Relaxed structures from a DFT study of these cases:
- a single Ru adatom on TiN(111), with a full layer of F in the places of the next N
- a 2-atom Ru cluster on TiN(111), with a full layer of F in the places of the next N
- a 3-atom Ru cluster on TiN(111), with a full layer of F in the places of the next N

They can include metastable forms and reference structures, such as a clean host or a free molecule. Learned potentials proposed many of the starting structures, and made any amorphous part.

A slab (F12N36O12RuTi48), relaxed in r2SCAN+rVV10 with the first 48 atoms held:
109
Lattice="10.3475 0 0 -5.1737 8.9612 0 0 0 27.9" pbc="T T F"
O 1.725 0 2
O 6.898 0 2
O -0.862 1.494 2
O 4.311 1.494 2
O 1.725 2.987 2
O 6.898 2.987 2
O -0.862 4.481 2
O 4.311 4.481 2
O -3.449 5.974 2
O 1.725 5.974 2
O -0.862 7.468 2
O 4.311 7.468 2
Ti 3.449 0 2.95
Ti 8.623 0 2.95
Ti 0.862 1.494 2.95
Ti 6.036 1.494 2.95
Ti -1.725 2.987 2.95
Ti 3.449 2.987 2.95
Ti 0.862 4.481 2.95
Ti 6.036 4.481 2.95
Ti -1.725 5.974 2.95
Ti 3.449 5.974 2.95
Ti -4.312 7.468 2.95
Ti 0.862 7.468 2.95
N 0 0 4.17
N 5.174 0 4.17
N 2.587 1.494 4.17
N 7.761 1.494 4.17
N 0 2.987 4.17
N 5.174 2.987 4.17
N -2.587 4.481 4.17
N 2.587 4.481 4.17
N 0 5.974 4.17
N 5.174 5.974 4.17
N -2.587 7.468 4.17
N 2.587 7.468 4.17
Ti 1.725 0 5.389
Ti 6.898 0 5.389
Ti -0.862 1.494 5.389
Ti 4.311 1.494 5.389
Ti 1.725 2.987 5.389
Ti 6.898 2.987 5.389
Ti -0.862 4.481 5.389
Ti 4.311 4.481 5.389
Ti -3.449 5.974 5.389
Ti 1.725 5.974 5.389
Ti -0.862 7.468 5.389
Ti 4.311 7.468 5.389
N 3.455 0.01 6.625
N 0.857 1.488 6.626
N 6.046 1.498 6.614
N -1.721 2.983 6.633
N 3.447 2.998 6.614
N 0.847 4.483 6.621
N 6.038 4.484 6.622
N -1.728 5.979 6.628
N 3.444 5.976 6.634
N -4.306 7.467 6.628
N 0.861 7.461 6.626
N 3.459 8.949 6.621
Ti 5.167 2.975 7.845
Ti -2.566 7.503 7.849
Ti 5.198 0.008 7.85
Ti 2.581 1.519 7.85
Ti 7.778 1.464 7.857
Ti 0.006 2.981 7.887
Ti -2.562 4.481 7.859
Ti 2.553 4.481 7.857
Ti -0.018 5.969 7.87
Ti 5.162 5.996 7.859
Ti 2.578 7.47 7.887
Ti 5.178 8.943 7.87
N 4.317 1.503 9.049
N 1.712 3.001 9.037
N -3.443 5.985 9.018
N 1.743 8.958 9.037
N -0.877 1.534 9.124
N 6.908 2.95 9.064
N -0.864 4.513 9.114
N 4.274 4.471 9.064
N 1.767 5.982 9.124
N -0.897 7.428 9.117
N 4.341 7.483 9.114
N -3.466 8.911 9.117
Ti 3.468 0.033 10.145
Ti 6.05 1.437 10.143
Ti 0.907 1.504 10.145
Ti 3.393 2.971 10.143
Ti 6.024 4.461 10.146
Ti 0.849 7.512 10.145
Ti 8.605 0.012 10.166
Ti 0.882 4.472 10.166
Ti -1.757 3.091 10.256
Ti -1.867 5.907 10.333
Ti 3.555 5.998 10.256
Ti 6.049 7.311 10.333
F 5.092 2.846 11.331
F 5.189 0.013 11.42
F 0.025 0.056 11.358
F 2.591 1.513 11.421
F 7.751 1.512 11.421
F 0.07 2.94 11.401
F 2.607 4.481 11.421
F 0.037 6.024 11.358
F 2.511 7.505 11.401
F -2.432 7.736 11.508
F -1.923 4.429 11.911
F 4.797 6.523 11.911
Ru 6.561 5.39 11.994

A slab (F12N36O12RuTi48, net moment 0.3 μB), relaxed in r2SCAN+rVV10 with the first 48 atoms held:
109
Lattice="10.3475 0 0 -5.1737 8.9612 0 0 0 27.9" pbc="T T F"
O 1.725 0 2
O 6.898 0 2
O -0.862 1.494 2
O 4.311 1.494 2
O 1.725 2.987 2
O 6.898 2.987 2
O -0.862 4.481 2
O 4.311 4.481 2
O -3.449 5.974 2
O 1.725 5.974 2
O -0.862 7.468 2
O 4.311 7.468 2
Ti 3.449 0 2.95
Ti 8.623 0 2.95
Ti 0.862 1.494 2.95
Ti 6.036 1.494 2.95
Ti -1.725 2.987 2.95
Ti 3.449 2.987 2.95
Ti 0.862 4.481 2.95
Ti 6.036 4.481 2.95
Ti -1.725 5.974 2.95
Ti 3.449 5.974 2.95
Ti -4.312 7.468 2.95
Ti 0.862 7.468 2.95
N 0 0 4.17
N 5.174 0 4.17
N 2.587 1.494 4.17
N 7.761 1.494 4.17
N 0 2.987 4.17
N 5.174 2.987 4.17
N -2.587 4.481 4.17
N 2.587 4.481 4.17
N 0 5.974 4.17
N 5.174 5.974 4.17
N -2.587 7.468 4.17
N 2.587 7.468 4.17
Ti 1.725 0 5.389
Ti 6.898 0 5.389
Ti -0.862 1.494 5.389
Ti 4.311 1.494 5.389
Ti 1.725 2.987 5.389
Ti 6.898 2.987 5.389
Ti -0.862 4.481 5.389
Ti 4.311 4.481 5.389
Ti -3.449 5.974 5.389
Ti 1.725 5.974 5.389
Ti -0.862 7.468 5.389
Ti 4.311 7.468 5.389
N 8.619 0.004 6.627
N 0.858 1.497 6.62
N 6.035 1.494 6.631
N 3.455 2.984 6.627
N 8.619 2.986 6.631
N 0.861 4.486 6.612
N 6.041 4.467 6.623
N -1.727 5.971 6.629
N 3.457 5.972 6.618
N 0.861 7.482 6.618
N 6.035 7.464 6.615
N -1.722 8.96 6.623
Ti 0.011 3.007 7.847
Ti 2.586 7.441 7.842
Ti -5.154 8.952 7.849
Ti 5.169 0.007 7.88
Ti 2.581 1.484 7.862
Ti 7.74 1.513 7.9
Ti 5.183 2.976 7.893
Ti 2.581 4.486 7.858
Ti 7.758 4.476 7.88
Ti 0.009 5.987 7.851
Ti 5.189 5.966 7.854
Ti -2.598 7.47 7.871
N 1.72 0.001 9.039
N 1.728 5.981 9.024
N 6.861 0.013 9.112
N -0.852 1.489 9.071
N 4.354 1.492 9.137
N 1.704 2.997 9.054
N 6.91 2.972 9.135
N -0.866 4.457 9.105
N 4.325 4.477 9.064
N 6.887 5.983 9.083
N -0.869 7.475 9.072
N 4.315 7.468 9.091
Ti 0.9 1.488 10.146
Ti 3.407 2.996 10.143
Ti 0.884 4.534 10.142
Ti 3.429 5.949 10.136
Ti 3.409 0.003 10.16
Ti 8.55 0.026 10.195
Ti 6.054 4.475 10.172
Ti -1.727 5.976 10.153
Ti 0.862 7.423 10.157
Ti -4.293 7.496 10.159
Ti 8.608 2.873 10.315
Ti 6.098 1.516 10.388
F 2.595 1.502 11.426
F 0.155 3.059 11.395
F 4.988 3.197 11.395
F -2.569 4.531 11.42
F 2.573 4.49 11.405
F -0.018 5.961 11.417
F 5.166 6.01 11.375
F 2.571 7.345 11.403
F -2.599 7.46 11.424
F -0.096 8.82 11.38
F -0.015 0.137 11.512
Ru 8.341 1.288 12.029
F 6.454 1.678 12.411

A slab (F12N36O12RuTi48), relaxed in RPBE with the first 48 atoms held:
109
Lattice="10.3475 0 0 -5.1737 8.9612 0 0 0 27.9" pbc="T T F"
O 1.725 0 2
O 6.898 0 2
O -0.862 1.494 2
O 4.311 1.494 2
O 1.725 2.987 2
O 6.898 2.987 2
O -0.862 4.481 2
O 4.311 4.481 2
O -3.449 5.974 2
O 1.725 5.974 2
O -0.862 7.468 2
O 4.311 7.468 2
Ti 3.449 0 2.95
Ti 8.623 0 2.95
Ti 0.862 1.494 2.95
Ti 6.036 1.494 2.95
Ti -1.725 2.987 2.95
Ti 3.449 2.987 2.95
Ti 0.862 4.481 2.95
Ti 6.036 4.481 2.95
Ti -1.725 5.974 2.95
Ti 3.449 5.974 2.95
Ti -4.312 7.468 2.95
Ti 0.862 7.468 2.95
N 0 0 4.17
N 5.174 0 4.17
N 2.587 1.494 4.17
N 7.761 1.494 4.17
N 0 2.987 4.17
N 5.174 2.987 4.17
N -2.587 4.481 4.17
N 2.587 4.481 4.17
N 0 5.974 4.17
N 5.174 5.974 4.17
N -2.587 7.468 4.17
N 2.587 7.468 4.17
Ti 1.725 0 5.389
Ti 6.898 0 5.389
Ti -0.862 1.494 5.389
Ti 4.311 1.494 5.389
Ti 1.725 2.987 5.389
Ti 6.898 2.987 5.389
Ti -0.862 4.481 5.389
Ti 4.311 4.481 5.389
Ti -3.449 5.974 5.389
Ti 1.725 5.974 5.389
Ti -0.862 7.468 5.389
Ti 4.311 7.468 5.389
N 6.045 1.497 6.648
N 3.448 2.997 6.649
N 3.454 0.009 6.659
N 0.857 1.49 6.661
N -1.72 2.983 6.665
N 0.848 4.483 6.655
N 6.038 4.485 6.655
N -1.727 5.979 6.663
N 3.443 5.976 6.665
N -4.306 7.468 6.662
N 0.861 7.462 6.661
N 3.459 8.95 6.655
Ti 5.196 0.01 7.9
Ti 2.584 1.518 7.9
Ti 7.778 1.464 7.908
Ti 0.004 2.981 7.937
Ti 5.168 2.978 7.899
Ti -2.561 4.481 7.909
Ti 2.553 4.481 7.908
Ti -0.019 5.97 7.925
Ti 5.161 5.996 7.909
Ti -2.568 7.5 7.909
Ti 2.579 7.468 7.937
Ti 5.179 8.943 7.925
N 4.315 1.5 9.128
N 1.714 3 9.112
N 6.913 2.953 9.139
N 4.274 4.477 9.139
N -3.446 5.98 9.107
N 1.741 8.959 9.112
N -0.876 1.533 9.202
N -0.87 4.513 9.195
N 1.765 5.982 9.202
N -0.894 7.433 9.198
N 4.343 7.477 9.195
N -3.464 8.916 9.198
Ti 6.048 1.444 10.24
Ti 0.905 1.507 10.242
Ti 3.4 2.972 10.24
Ti 6.025 4.461 10.235
Ti 0.853 7.512 10.242
Ti 3.464 0.026 10.252
Ti 8.607 0.01 10.26
Ti 0.879 4.472 10.26
Ti -1.758 3.085 10.355
Ti -1.863 5.911 10.438
Ti 3.55 5.995 10.355
Ti 6.05 7.316 10.438
F 0.018 0.076 11.511
F 5.089 2.84 11.488
F 0.087 2.938 11.549
F 0.057 6.028 11.511
F 2.501 7.519 11.549
F 5.205 0.017 11.566
F 2.586 1.529 11.566
F 7.75 1.51 11.571
F 2.606 4.48 11.571
F -2.416 7.763 11.685
F -1.923 4.415 12.088
Ru 6.557 5.384 12.133
F 4.785 6.516 12.088

A slab (F12N36O12RuTi48), relaxed in PBEsol with the first 48 atoms held:
109
Lattice="10.3475 0 0 -5.1737 8.9612 0 0 0 27.9" pbc="T T F"
O 1.725 0 2
O 6.898 0 2
O -0.862 1.494 2
O 4.311 1.494 2
O 1.725 2.987 2
O 6.898 2.987 2
O -0.862 4.481 2
O 4.311 4.481 2
O -3.449 5.974 2
O 1.725 5.974 2
O -0.862 7.468 2
O 4.311 7.468 2
Ti 3.449 0 2.95
Ti 8.623 0 2.95
Ti 0.862 1.494 2.95
Ti 6.036 1.494 2.95
Ti -1.725 2.987 2.95
Ti 3.449 2.987 2.95
Ti 0.862 4.481 2.95
Ti 6.036 4.481 2.95
Ti -1.725 5.974 2.95
Ti 3.449 5.974 2.95
Ti -4.312 7.468 2.95
Ti 0.862 7.468 2.95
N 0 0 4.17
N 5.174 0 4.17
N 2.587 1.494 4.17
N 7.761 1.494 4.17
N 0 2.987 4.17
N 5.174 2.987 4.17
N -2.587 4.481 4.17
N 2.587 4.481 4.17
N 0 5.974 4.17
N 5.174 5.974 4.17
N -2.587 7.468 4.17
N 2.587 7.468 4.17
Ti 1.725 0 5.389
Ti 6.898 0 5.389
Ti -0.862 1.494 5.389
Ti 4.311 1.494 5.389
Ti 1.725 2.987 5.389
Ti 6.898 2.987 5.389
Ti -0.862 4.481 5.389
Ti 4.311 4.481 5.389
Ti -3.449 5.974 5.389
Ti 1.725 5.974 5.389
Ti -0.862 7.468 5.389
Ti 4.311 7.468 5.389
N 3.454 0.009 6.61
N 0.858 1.491 6.614
N 6.047 1.495 6.602
N -1.72 2.984 6.617
N 3.445 2.997 6.602
N 0.849 4.483 6.608
N 6.038 4.485 6.608
N -1.724 5.979 6.616
N 3.444 5.976 6.617
N -4.308 7.47 6.616
N 0.862 7.462 6.614
N 3.458 8.95 6.608
Ti 5.19 0.006 7.829
Ti 2.584 1.511 7.829
Ti 7.78 1.469 7.837
Ti 5.168 2.976 7.822
Ti -2.563 4.48 7.836
Ti 2.556 4.485 7.837
Ti -0.011 5.969 7.849
Ti 5.161 5.995 7.836
Ti -2.569 7.498 7.828
Ti 5.175 8.949 7.849
Ti 0.002 2.986 7.861
Ti 2.585 7.469 7.861
N 4.317 1.503 9.017
N 1.715 2.999 9.015
N 6.917 2.952 9.032
N 4.272 4.479 9.033
N -3.445 5.982 8.985
N 1.74 8.959 9.015
N -0.873 1.53 9.087
N -0.871 4.515 9.086
N 1.761 5.983 9.087
N -0.897 7.431 9.088
N 4.345 7.477 9.086
N -3.464 8.912 9.088
Ti 3.468 0.033 10.107
Ti 8.614 0.009 10.125
Ti 0.898 1.501 10.105
Ti 6.044 1.454 10.1
Ti 3.411 2.975 10.1
Ti 0.874 4.478 10.125
Ti 6.021 4.454 10.079
Ti 0.851 7.503 10.105
Ti -1.741 3.062 10.194
Ti 3.522 5.997 10.194
Ti -1.853 5.925 10.271
Ti 6.057 7.332 10.271
F 0.019 0.065 11.333
F 5.095 2.851 11.31
F 0.047 6.023 11.333
F 5.198 0.015 11.373
F 2.588 1.522 11.373
F 7.748 1.505 11.379
F 0.069 2.948 11.365
F 2.602 4.476 11.379
F 2.518 7.508 11.365
F -2.429 7.742 11.475
F -1.939 4.444 11.841
F 4.818 6.516 11.841
Ru 6.571 5.408 11.917

A slab (F12N36O12Ru2Ti48), relaxed in r2SCAN+rVV10 with the first 48 atoms held:
110
Lattice="10.3475 0 0 -5.1737 8.9612 0 0 0 27.9" pbc="T T F"
O 1.725 0 2
O 6.898 0 2
O -0.862 1.494 2
O 4.311 1.494 2
O 1.725 2.987 2
O 6.898 2.987 2
O -0.862 4.481 2
O 4.311 4.481 2
O -3.449 5.974 2
O 1.725 5.974 2
O -0.862 7.468 2
O 4.311 7.468 2
Ti 3.449 0 2.95
Ti 8.623 0 2.95
Ti 0.862 1.494 2.95
Ti 6.036 1.494 2.95
Ti -1.725 2.987 2.95
Ti 3.449 2.987 2.95
Ti 0.862 4.481 2.95
Ti 6.036 4.481 2.95
Ti -1.725 5.974 2.95
Ti 3.449 5.974 2.95
Ti -4.312 7.468 2.95
Ti 0.862 7.468 2.95
N 0 0 4.17
N 5.174 0 4.17
N 2.587 1.494 4.17
N 7.761 1.494 4.17
N 0 2.987 4.17
N 5.174 2.987 4.17
N -2.587 4.481 4.17
N 2.587 4.481 4.17
N 0 5.974 4.17
N 5.174 5.974 4.17
N -2.587 7.468 4.17
N 2.587 7.468 4.17
Ti 1.725 0 5.389
Ti 6.898 0 5.389
Ti -0.862 1.494 5.389
Ti 4.311 1.494 5.389
Ti 1.725 2.987 5.389
Ti 6.898 2.987 5.389
Ti -0.862 4.481 5.389
Ti 4.311 4.481 5.389
Ti -3.449 5.974 5.389
Ti 1.725 5.974 5.389
Ti -0.862 7.468 5.389
Ti 4.311 7.468 5.389
N 3.443 0 6.625
N 0.847 1.49 6.625
N 6.035 1.49 6.621
N -1.722 2.988 6.614
N 3.447 2.966 6.609
N 0.859 4.487 6.615
N 6.053 4.465 6.606
N -1.714 5.994 6.618
N 3.449 5.968 6.61
N -4.306 7.469 6.618
N 0.87 7.486 6.621
N 3.441 8.958 6.619
Ti 5.165 3.004 7.831
Ti -2.555 4.505 7.838
Ti 2.587 4.457 7.833
Ti 5.189 5.947 7.819
Ti 0.015 5.998 7.841
Ti 2.611 7.435 7.843
Ti 2.562 1.477 7.866
Ti 7.781 1.496 7.858
Ti -0.004 3.013 7.863
Ti -2.591 7.488 7.893
Ti 5.162 8.949 7.853
Ti -0.027 8.956 7.883
N 1.703 2.976 9.046
N 4.32 4.462 8.999
N -3.428 5.971 9.033
N 6.906 0.006 9.078
N 4.271 1.485 9.099
N 9.447 1.479 9.123
N 6.911 3.005 9.068
N -0.874 4.456 9.085
N 1.724 5.999 9.076
N -0.843 7.504 9.143
N 4.293 7.478 9.07
N -3.404 8.959 9.139
Ti 3.419 3.021 10.124
Ti 0.869 4.497 10.115
Ti 6.026 4.517 10.123
Ti 3.488 5.916 10.102
Ti -1.695 5.969 10.133
Ti 6.009 7.431 10.11
Ti 0.835 1.486 10.151
Ti 6.009 1.504 10.216
Ti 0.869 7.606 10.343
Ti 8.533 0.074 10.419
Ti 8.506 2.858 10.369
Ti 3.556 0.002 10.463
F 5.076 3.152 11.347
F -2.728 7.274 11.341
F 2.489 1.663 11.367
F 0.038 3.061 11.354
F -2.598 4.541 11.362
F 2.573 4.488 11.366
F 0.025 5.921 11.372
F 5.169 5.96 11.375
F 2.729 7.251 11.389
F -5.078 8.864 11.374
Ru 5.68 0.185 12.015
Ru 7.919 1.446 12.128
F -1.432 8.855 12.487
F 8.952 1.768 13.683

A slab (F12N36O12Ru2Ti48), relaxed in RPBE with the first 48 atoms held:
110
Lattice="10.3475 0 0 -5.1737 8.9612 0 0 0 27.9" pbc="T T F"
O 1.725 0 2
O 6.898 0 2
O -0.862 1.494 2
O 4.311 1.494 2
O 1.725 2.987 2
O 6.898 2.987 2
O -0.862 4.481 2
O 4.311 4.481 2
O -3.449 5.974 2
O 1.725 5.974 2
O -0.862 7.468 2
O 4.311 7.468 2
Ti 3.449 0 2.95
Ti 8.623 0 2.95
Ti 0.862 1.494 2.95
Ti 6.036 1.494 2.95
Ti -1.725 2.987 2.95
Ti 3.449 2.987 2.95
Ti 0.862 4.481 2.95
Ti 6.036 4.481 2.95
Ti -1.725 5.974 2.95
Ti 3.449 5.974 2.95
Ti -4.312 7.468 2.95
Ti 0.862 7.468 2.95
N 0 0 4.17
N 5.174 0 4.17
N 2.587 1.494 4.17
N 7.761 1.494 4.17
N 0 2.987 4.17
N 5.174 2.987 4.17
N -2.587 4.481 4.17
N 2.587 4.481 4.17
N 0 5.974 4.17
N 5.174 5.974 4.17
N -2.587 7.468 4.17
N 2.587 7.468 4.17
Ti 1.725 0 5.389
Ti 6.898 0 5.389
Ti -0.862 1.494 5.389
Ti 4.311 1.494 5.389
Ti 1.725 2.987 5.389
Ti 6.898 2.987 5.389
Ti -0.862 4.481 5.389
Ti 4.311 4.481 5.389
Ti -3.449 5.974 5.389
Ti 1.725 5.974 5.389
Ti -0.862 7.468 5.389
Ti 4.311 7.468 5.389
N -1.723 2.988 6.649
N 3.447 2.968 6.645
N 0.859 4.487 6.65
N 6.051 4.465 6.642
N 3.45 5.968 6.645
N 3.445 0.001 6.66
N 0.848 1.49 6.658
N 6.035 1.489 6.655
N -1.715 5.994 6.652
N -4.306 7.471 6.653
N 0.87 7.485 6.655
N 3.441 8.958 6.653
Ti 2.561 1.475 7.92
Ti 7.781 1.495 7.919
Ti -0.005 3.012 7.913
Ti 5.166 2.998 7.888
Ti -2.555 4.507 7.893
Ti 2.588 4.457 7.886
Ti 5.19 5.949 7.874
Ti 0.015 5.998 7.896
Ti 2.611 7.438 7.898
Ti -2.591 7.49 7.941
Ti 5.156 8.95 7.906
Ti -0.024 8.958 7.941
N 1.704 2.977 9.125
N 6.911 3.005 9.144
N 4.319 4.465 9.078
N -3.43 5.973 9.113
N 6.91 0.008 9.158
N 4.272 1.483 9.183
N 9.446 1.476 9.204
N -0.874 4.457 9.163
N 1.726 5.995 9.153
N -0.847 7.504 9.22
N 4.293 7.48 9.152
N -3.409 8.958 9.216
Ti 0.835 1.486 10.241
Ti 3.426 3.019 10.224
Ti 0.866 4.497 10.213
Ti 6.024 4.509 10.223
Ti 3.485 5.925 10.204
Ti -1.699 5.97 10.228
Ti 6.013 7.437 10.207
Ti 6.013 1.503 10.314
Ti 0.874 7.59 10.413
Ti 8.522 0.067 10.531
Ti 8.507 2.863 10.461
Ti 3.577 0.003 10.574
F 2.479 1.665 11.508
F 0.043 3.061 11.505
F 5.066 3.168 11.508
F -2.598 4.546 11.515
F 2.568 4.486 11.509
F 0.016 5.911 11.522
F 5.179 5.958 11.518
F -2.719 7.282 11.487
F -5.064 8.866 11.526
F 2.749 7.231 11.562
Ru 5.726 0.188 12.167
Ru 7.913 1.455 12.299
F -1.38 8.876 12.687
F 8.882 1.706 13.932

A slab (F12N36O12Ru2Ti48), relaxed in PBEsol with the first 48 atoms held:
110
Lattice="10.3475 0 0 -5.1737 8.9612 0 0 0 27.9" pbc="T T F"
O 1.725 0 2
O 6.898 0 2
O -0.862 1.494 2
O 4.311 1.494 2
O 1.725 2.987 2
O 6.898 2.987 2
O -0.862 4.481 2
O 4.311 4.481 2
O -3.449 5.974 2
O 1.725 5.974 2
O -0.862 7.468 2
O 4.311 7.468 2
Ti 3.449 0 2.95
Ti 8.623 0 2.95
Ti 0.862 1.494 2.95
Ti 6.036 1.494 2.95
Ti -1.725 2.987 2.95
Ti 3.449 2.987 2.95
Ti 0.862 4.481 2.95
Ti 6.036 4.481 2.95
Ti -1.725 5.974 2.95
Ti 3.449 5.974 2.95
Ti -4.312 7.468 2.95
Ti 0.862 7.468 2.95
N 0 0 4.17
N 5.174 0 4.17
N 2.587 1.494 4.17
N 7.761 1.494 4.17
N 0 2.987 4.17
N 5.174 2.987 4.17
N -2.587 4.481 4.17
N 2.587 4.481 4.17
N 0 5.974 4.17
N 5.174 5.974 4.17
N -2.587 7.468 4.17
N 2.587 7.468 4.17
Ti 1.725 0 5.389
Ti 6.898 0 5.389
Ti -0.862 1.494 5.389
Ti 4.311 1.494 5.389
Ti 1.725 2.987 5.389
Ti 6.898 2.987 5.389
Ti -0.862 4.481 5.389
Ti 4.311 4.481 5.389
Ti -3.449 5.974 5.389
Ti 1.725 5.974 5.389
Ti -0.862 7.468 5.389
Ti 4.311 7.468 5.389
N 3.443 -0.001 6.612
N 0.849 1.491 6.611
N 6.034 1.49 6.605
N -1.722 2.989 6.602
N 3.444 2.968 6.597
N 0.858 4.487 6.603
N 6.051 4.466 6.595
N -1.715 5.994 6.605
N 3.451 5.968 6.598
N -4.304 7.47 6.607
N 0.87 7.483 6.607
N 3.443 8.958 6.607
Ti 2.563 1.476 7.845
Ti 7.779 1.496 7.831
Ti -0.007 3.008 7.839
Ti 5.163 3 7.808
Ti -2.557 4.504 7.817
Ti 2.587 4.459 7.812
Ti 0.013 5.996 7.82
Ti 5.189 5.951 7.8
Ti 2.611 7.437 7.818
Ti 5.163 8.951 7.831
Ti -2.587 7.487 7.868
Ti -0.024 8.959 7.852
N 6.909 0.009 9.034
N 1.703 2.978 9.017
N 6.911 3.004 9.03
N 4.32 4.464 8.974
N -3.43 5.971 9.005
N 1.725 5.997 9.045
N 4.292 7.479 9.041
N 4.271 1.481 9.064
N 9.445 1.477 9.087
N -0.876 4.454 9.057
N -0.843 7.505 9.109
N -3.404 8.958 9.108
Ti 0.834 1.488 10.11
Ti 3.424 3.015 10.086
Ti 0.865 4.498 10.077
Ti 6.028 4.508 10.083
Ti 3.485 5.923 10.065
Ti -1.702 5.969 10.096
Ti 6.012 7.436 10.074
Ti 6.008 1.507 10.154
Ti 8.509 2.861 10.312
Ti 0.881 7.595 10.27
Ti 3.561 0.005 10.398
Ti 8.53 0.069 10.36
F 2.489 1.657 11.328
F 0.038 3.054 11.318
F 5.074 3.15 11.313
F -2.602 4.537 11.327
F 2.574 4.486 11.323
F 0.016 5.92 11.333
F 5.174 5.957 11.332
F -2.72 7.282 11.31
F -5.083 8.871 11.337
F 2.735 7.248 11.362
Ru 5.718 0.184 11.958
Ru 7.898 1.44 12.087
F -1.382 8.861 12.428
F 8.903 1.736 13.652

A slab (F12N36O12Ru3Ti48), relaxed in r2SCAN+rVV10 with the first 48 atoms held:
111
Lattice="10.3475 0 0 -5.1737 8.9612 0 0 0 27.9" pbc="T T F"
O 1.725 0 2
O 6.898 0 2
O -0.862 1.494 2
O 4.311 1.494 2
O 1.725 2.987 2
O 6.898 2.987 2
O -0.862 4.481 2
O 4.311 4.481 2
O -3.449 5.974 2
O 1.725 5.974 2
O -0.862 7.468 2
O 4.311 7.468 2
Ti 3.449 0 2.95
Ti 8.623 0 2.95
Ti 0.862 1.494 2.95
Ti 6.036 1.494 2.95
Ti -1.725 2.987 2.95
Ti 3.449 2.987 2.95
Ti 0.862 4.481 2.95
Ti 6.036 4.481 2.95
Ti -1.725 5.974 2.95
Ti 3.449 5.974 2.95
Ti -4.312 7.468 2.95
Ti 0.862 7.468 2.95
N 0 0 4.17
N 5.174 0 4.17
N 2.587 1.494 4.17
N 7.761 1.494 4.17
N 0 2.987 4.17
N 5.174 2.987 4.17
N -2.587 4.481 4.17
N 2.587 4.481 4.17
N 0 5.974 4.17
N 5.174 5.974 4.17
N -2.587 7.468 4.17
N 2.587 7.468 4.17
Ti 1.725 0 5.389
Ti 6.898 0 5.389
Ti -0.862 1.494 5.389
Ti 4.311 1.494 5.389
Ti 1.725 2.987 5.389
Ti 6.898 2.987 5.389
Ti -0.862 4.481 5.389
Ti 4.311 4.481 5.389
Ti -3.449 5.974 5.389
Ti 1.725 5.974 5.389
Ti -0.862 7.468 5.389
Ti 4.311 7.468 5.389
N 3.462 0.017 6.616
N 0.858 1.487 6.616
N 6.045 1.509 6.624
N 3.445 2.986 6.62
N 8.614 2.983 6.617
N 0.854 4.482 6.615
N 6.037 4.47 6.617
N -1.722 5.978 6.603
N 3.446 5.968 6.616
N -4.306 7.461 6.615
N 0.871 7.487 6.616
N 3.45 8.958 6.62
Ti -0.007 2.985 7.832
Ti -2.57 4.509 7.837
Ti 0.003 6.011 7.83
Ti 5.175 5.967 7.832
Ti -2.556 7.489 7.83
Ti 5.193 0.033 7.858
Ti 2.576 1.505 7.861
Ti 7.779 1.463 7.866
Ti 5.138 2.988 7.866
Ti 2.569 4.468 7.863
Ti 2.602 7.464 7.861
Ti 5.172 8.939 7.864
N 1.714 5.981 9.034
N -3.438 8.956 9.034
N 6.92 0.011 9.12
N 4.31 1.518 9.12
N 9.482 1.465 9.096
N 1.779 2.99 9.095
N 6.898 2.987 9.059
N -0.875 4.491 9.067
N 4.288 4.463 9.096
N -3.434 5.968 9.067
N -0.89 7.419 9.073
N 4.286 7.516 9.096
Ti 0.877 1.501 10.109
Ti 0.846 4.484 10.11
Ti 3.448 5.99 10.108
Ti -4.3 7.455 10.11
Ti 0.828 7.471 10.115
Ti -1.705 8.934 10.115
Ti 8.602 2.965 10.239
Ti 6.027 4.452 10.239
Ti 6.086 1.581 10.312
Ti 8.569 0.084 10.417
Ti 3.548 2.983 10.417
Ti -1.838 5.779 10.354
F 2.502 1.3 11.328
F 2.469 4.655 11.318
F 0.01 5.992 11.335
F 2.461 7.297 11.327
F -2.576 7.485 11.335
F -4.964 8.946 11.318
F 0.206 2.978 11.364
F 5.063 6.148 11.364
F -0.052 8.871 11.362
Ru 7.742 1.96 12.117
Ru 5.588 3.2 12.117
Ru 7.753 4.467 12.236
F 8.531 0.178 12.493
F 3.65 2.997 12.493
F -1.932 5.608 13.586
